Relaxed structures: P4bm Ba2TiSi2O8(110) on I-42d CuGaS2(101)

1 cell of Ba2TiSi2O8(110) on 2 of CuGaS2(101), with [001] along [010]; the film is strained by +2.9% and −2.8% in the plane and +0.4% along its normal. The learned potential PET-MAD placed the film on the substrate, for up to three pairs of terminations. DFT then relaxed up to 6 Å on each side of the interface, with the rest of the substrate held and the rest of the film rigid, and the same atoms of each slab alone.

The interface (12 Ba, 20 Cu, 20 Ga, 48 O, 40 S, 12 Si and 6 Ti atoms), relaxed in r2SCAN+rVV10:
158
Lattice="5.3055 0 0 0 11.7306 0 0 0 56" pbc="T T F"
S 3.659 1.563 6.971
S 1.006 7.428 6.971
Cu 5.232 0.267 7.525
Cu 2.58 6.132 7.525
Cu 5.001 2.854 8.177
Cu 2.348 8.719 8.177
S 4.074 4.95 8.477
S 1.421 10.816 8.477
Ga 2.738 0.956 8.928
Ga 0.085 6.821 8.928
S 1.361 2.685 9.633
S 4.013 8.55 9.633
Ga 2.645 4.486 10.223
Ga 5.298 10.351 10.223
S 3.971 0.38 10.807
S 1.318 6.245 10.807
Cu 0.001 2.138 11.384
Cu 2.654 8.004 11.384
S 3.982 3.899 11.984
S 1.329 9.764 11.984
Cu 0 5.665 12.575
Cu 2.653 11.53 12.575
S 1.326 1.565 13.165
S 3.979 7.43 13.165
Ga 2.653 3.332 13.758
Ga 0 9.197 13.758
S 1.324 5.098 14.35
S 3.977 10.964 14.35
Ga 0 0.999 14.941
Ga 2.653 6.865 14.941
S 3.979 2.767 15.535
S 1.326 8.632 15.535
Cu 0 4.532 16.124
Cu 2.653 10.397 16.124
S 1.329 0.433 16.716
S 3.982 6.298 16.716
Cu 2.653 2.199 17.307
Cu 0 8.065 17.307
S 1.326 3.964 17.896
S 3.979 9.83 17.896
Ga 2.653 5.732 18.49
Ga 0 11.597 18.49
S 3.977 1.633 19.082
S 1.324 7.498 19.082
Ga 0 3.399 19.673
Ga 2.653 9.264 19.673
S 3.979 5.166 20.267
S 1.326 11.032 20.267
Cu 2.653 1.066 20.856
Cu 0 6.931 20.856
S 1.329 2.832 21.448
S 3.982 8.698 21.448
Cu 2.653 4.599 22.039
Cu 0 10.464 22.039
S 3.979 0.499 22.628
S 1.326 6.364 22.628
Ga 0 2.266 23.222
Ga 2.653 8.131 23.222
S 3.977 4.032 23.814
S 1.324 9.898 23.814
Ga 0.04 5.763 24.436
Ga 2.615 11.7 24.37
S 1.323 1.735 25.011
S 3.975 7.515 24.997
Cu 5.222 9.329 25.501
Cu 2.724 3.445 25.687
S 4.014 11.155 26.081
S 1.316 5.184 26.251
Cu 5.288 1.203 26.796
Cu 2.725 6.892 26.831
S 1.439 8.786 27.119
S 3.905 2.847 27.576
Ga 2.583 10.675 27.754
Ga 0.027 4.566 28.082
S 1.231 0.507 28.565
S 4.063 6.464 28.66
Ga 0.099 8.266 28.809
Ga 2.509 2.222 29.407
S 4.101 10.076 29.44
S 1.329 4.103 29.842
O 1.185 8.263 30.346
O 3.07 1.476 30.995
Ti 2.542 9.255 30.955
Ba 5.201 6.184 31.748
O 2.163 10.766 31.794
Si 2.206 0.689 32.09
O 0.689 1.002 32.35
O 3.5 8.456 32.285
O 3.461 4.336 32.454
O 1.111 8.098 33.513
O 3.065 0.722 33.558
O 1.099 5.036 33.732
Si 2.698 4.966 33.692
Si 2.686 8.01 33.688
Ba 5.188 10.488 33.747
Ba 5.109 2.747 33.849
O 3.299 6.515 33.819
O 3.327 8.793 34.934
O 3.338 4.392 35.077
Si 2.594 0.686 35.171
O 1.008 0.63 35.278
Ba 5.217 6.495 35.821
O 3.3 1.951 35.894
O 3.358 11.155 35.859
O 1.013 3.643 36.708
Ti 2.722 3.641 36.71
O 1.012 9.506 36.708
Ti 2.721 9.506 36.707
O 3.348 5.304 37.489
O 3.338 7.841 37.483
Ba 5.182 0.705 37.631
O 1.027 6.569 38.205
Si 2.62 6.572 38.187
O 3.303 2.887 38.428
O 3.308 10.257 38.428
O 3.256 0.707 39.737
O 1.018 2.196 39.736
Si 2.613 2.225 39.736
Ba 5.176 4.532 39.734
O 3.218 6.576 39.736
Ba 5.176 8.612 39.739
O 1.021 10.946 39.736
Si 2.616 10.919 39.736
O 3.304 2.889 41.043
O 3.308 10.256 41.043
O 1.027 6.571 41.268
Si 2.62 6.572 41.286
Ba 5.182 0.708 41.841
O 3.345 5.304 41.984
O 3.341 7.841 41.988
O 1.012 3.641 42.764
Ti 2.721 3.64 42.762
O 1.013 9.508 42.764
Ti 2.722 9.506 42.765
O 3.363 11.217 43.373
O 3.351 1.987 43.582
Ba 5.301 6.243 43.666
O 1.037 0.716 44.106
Si 2.62 0.682 44.198
O 3.345 4.31 44.523
O 3.098 9.07 44.64
O 3.145 6.641 45.286
Ba 5.269 10.447 45.381
Si 2.542 8.067 45.748
O 3.091 0.372 45.756
Si 2.734 5.093 45.81
O 1.132 5.006 45.929
O 0.957 8.023 45.894
Ba 4.954 2.633 46.178
O 0.748 0.452 47.065
Si 2.304 0.723 47.234
O 3.572 4.937 47.161
O 3.286 8.408 47.218
O 2.84 2.136 47.636
Ba 0.092 6.456 47.73
O 2.866 11.147 48.163
Ti 2.725 9.463 48.63
O 1.173 8.955 49.028

The strained slab of P4bm Ba2TiSi2O8(110) alone (12 Ba, 48 O, 12 Si and 6 Ti atoms), relaxed in r2SCAN+rVV10:
78
Lattice="5.3055 0 0 0 11.7306 0 0 0 32" pbc="T T F"
O 1.442 8.663 6.673
O 3.283 11.487 7.285
Ti 2.374 9.798 7.531
Ba 5.296 6.575 7.971
O 1.662 1.881 8.284
Si 2.377 0.506 8.431
O 3.671 4.512 8.626
O 1.344 10.912 8.615
O 3.435 8.803 8.745
Ba 5.186 2.736 9.823
O 1.195 5.076 9.785
O 3.259 0.545 9.902
Si 2.799 5.023 9.855
O 1.087 7.997 9.917
O 3.39 6.596 10.003
Si 2.675 8.054 9.999
Ba 5.189 10.292 10.521
O 3.307 4.425 11.301
O 3.241 8.74 11.341
O 1.055 0.745 11.476
Si 2.648 0.727 11.453
Ba 5.25 6.335 12.076
O 3.353 1.995 12.175
O 3.303 11.2 12.271
Ti 2.717 3.65 13.016
O 1.008 3.652 13.015
O 1.007 9.515 13.014
Ti 2.716 9.515 13.013
O 3.342 5.312 13.795
O 3.333 7.85 13.79
Ba 5.177 0.714 13.938
O 1.021 6.578 14.511
Si 2.615 6.581 14.493
O 3.298 2.896 14.735
O 3.303 10.266 14.735
O 3.25 0.716 16.044
O 1.012 2.204 16.042
Si 2.607 2.234 16.043
Ba 5.171 4.541 16.041
O 3.212 6.584 16.043
Ba 5.171 8.621 16.045
Si 2.611 10.928 16.043
O 1.016 10.955 16.043
O 3.298 2.898 17.35
O 3.302 10.264 17.35
O 1.021 6.58 17.575
Si 2.615 6.581 17.593
Ba 5.177 0.717 18.148
O 3.34 5.313 18.291
O 3.336 7.85 18.294
O 1.007 3.65 19.07
Ti 2.716 3.649 19.069
O 1.008 9.517 19.07
Ti 2.717 9.515 19.072
O 3.358 11.226 19.68
O 3.346 1.996 19.889
Ba 5.295 6.252 19.973
O 1.031 0.725 20.412
Si 2.615 0.691 20.505
O 3.34 4.318 20.83
O 3.093 9.079 20.946
O 3.14 6.65 21.593
Ba 5.264 10.456 21.688
O 3.085 0.381 22.063
Si 2.728 5.102 22.116
Si 2.537 8.076 22.055
O 1.127 5.015 22.235
O 0.952 8.031 22.201
Ba 4.949 2.642 22.485
O 0.743 0.46 23.372
Si 2.299 0.732 23.541
O 3.566 4.946 23.468
O 3.28 8.417 23.524
O 2.835 2.145 23.942
Ba 0.086 6.465 24.037
O 2.861 11.155 24.469
Ti 2.719 9.472 24.936
O 1.168 8.964 25.334

The interface (12 Ba, 20 Cu, 20 Ga, 48 O, 40 S, 12 Si and 6 Ti atoms), relaxed in r2SCAN+rVV10:
158
Lattice="5.3055 0 0 0 11.7306 0 0 0 56" pbc="T T F"
S 3.98 5.031 7.088
S 1.327 10.896 7.088
S 1.266 2.735 8.075
S 3.919 8.601 8.075
Ga 2.272 0.771 8.213
Ga 4.925 6.636 8.213
Ga 2.645 4.394 8.767
Ga 5.298 10.259 8.767
S 4.054 0.371 9.496
S 1.401 6.236 9.496
Cu 0.099 2.175 9.956
Cu 2.752 8.04 9.956
S 3.967 3.873 10.598
S 1.314 9.738 10.598
Cu 5.272 5.646 11.178
Cu 2.62 11.511 11.178
S 1.327 1.569 11.79
S 3.98 7.435 11.79
Ga 2.653 3.332 12.38
Ga 0 9.197 12.38
S 1.324 5.098 12.971
S 3.977 10.964 12.971
Ga 0 0.999 13.563
Ga 2.653 6.865 13.563
S 3.979 2.767 14.156
S 1.326 8.632 14.156
Cu 0 4.532 14.746
Cu 2.653 10.397 14.746
S 1.329 0.433 15.337
S 3.982 6.298 15.337
Cu 2.653 2.199 15.929
Cu 0 8.065 15.929
S 1.326 3.964 16.518
S 3.979 9.83 16.518
Ga 2.653 5.732 17.111
Ga 0 11.597 17.111
S 3.977 1.633 17.703
S 1.324 7.498 17.703
Ga 0 3.399 18.294
Ga 2.653 9.264 18.294
S 3.979 5.166 18.888
S 1.326 11.032 18.888
Cu 2.653 1.066 19.477
Cu 0 6.931 19.477
S 1.329 2.832 20.069
S 3.982 8.698 20.069
Cu 2.653 4.599 20.66
Cu 0 10.464 20.66
S 3.979 0.499 21.25
S 1.326 6.364 21.25
Ga 0 2.266 21.843
Ga 2.653 8.131 21.843
S 3.977 4.032 22.435
S 1.324 9.898 22.435
Ga 0 5.798 23.026
Ga 2.653 11.664 23.026
S 1.326 1.701 23.62
S 3.979 7.566 23.62
Cu 2.653 3.466 24.209
Cu 0 9.331 24.209
S 1.337 5.223 24.811
S 3.985 11.095 24.799
Cu 5.287 1.146 25.388
Cu 2.651 6.99 25.385
S 1.324 8.77 25.933
S 3.994 2.923 26
Ga 0.068 4.638 26.63
Ga 2.637 10.523 26.559
S 1.373 0.603 27.106
S 4.028 6.432 27.118
Ga 5.293 8.243 27.693
Ga 2.766 2.31 27.843
Cu 5.006 0.149 28.433
S 3.893 9.939 28.393
S 1.347 4.045 28.454
Cu 2.585 5.892 28.804
S 1.459 7.765 29.386
S 3.776 1.563 29.712
Cu 2.465 9.755 30.18
O 3.916 5.815 30.381
Cu 0.214 0.665 30.739
Ti 0.022 6.677 30.855
O 0.736 10.485 30.966
Ba 2.685 3.741 31.562
O 4.942 8.115 31.926
Si 5.045 9.759 31.986
O 3.504 10.192 31.987
O 0.966 5.814 32.223
O 0.896 1.634 32.304
O 3.838 2.367 33.54
O 3.882 5.404 33.524
O 0.479 9.943 33.497
Si 0.126 2.288 33.551
Si 0.162 5.328 33.593
Ba 2.623 7.758 33.624
Ba 2.599 0.071 33.748
O 0.762 3.81 33.661
O 0.751 1.659 34.913
O 0.837 6.051 34.866
O 3.726 9.695 35.135
Si 0.013 9.759 35.081
Ba 2.662 3.864 35.699
O 0.763 8.456 35.7
O 0.731 10.978 35.864
Ti 0.161 0.959 36.597
O 3.757 0.961 36.596
Ti 0.16 6.824 36.594
O 3.756 6.824 36.596
O 0.786 2.622 37.377
O 0.777 5.159 37.371
Ba 2.62 9.754 37.519
Si 0.059 3.89 38.074
O 3.771 3.888 38.093
O 0.742 0.206 38.316
O 0.747 7.575 38.316
Ba 2.615 1.85 39.622
O 0.656 3.894 39.624
Ba 2.614 5.931 39.626
Si 0.055 8.237 39.624
O 3.765 8.265 39.624
O 0.694 9.756 39.625
O 3.761 11.245 39.623
Si 0.051 11.274 39.624
O 0.742 0.207 40.931
O 0.746 7.574 40.931
Si 0.059 3.891 41.174
O 3.771 3.89 41.156
Ba 2.621 9.757 41.729
O 0.784 2.622 41.872
O 0.779 5.16 41.875
Ti 0.16 0.959 42.65
O 3.756 0.959 42.651
Ti 0.161 6.824 42.653
O 3.757 6.827 42.652
O 0.802 8.535 43.261
O 0.789 11.036 43.47
Ba 2.739 3.561 43.554
O 3.781 9.765 43.993
Si 0.059 9.731 44.086
O 0.783 1.628 44.411
O 0.537 6.388 44.528
O 0.584 3.96 45.174
Ba 2.708 7.765 45.269
Si 5.286 5.385 45.636
O 0.529 9.421 45.644
Si 0.172 2.412 45.697
O 3.876 2.325 45.816
O 3.701 5.341 45.782
Ba 2.392 11.682 46.066
O 1.01 2.256 47.049
O 3.492 9.501 46.953
O 0.724 5.726 47.105
Si 5.048 9.772 47.122
O 0.279 11.185 47.523
Ba 2.836 3.774 47.618
O 0.305 8.465 48.05
Ti 0.163 6.782 48.517
O 3.917 6.273 48.916
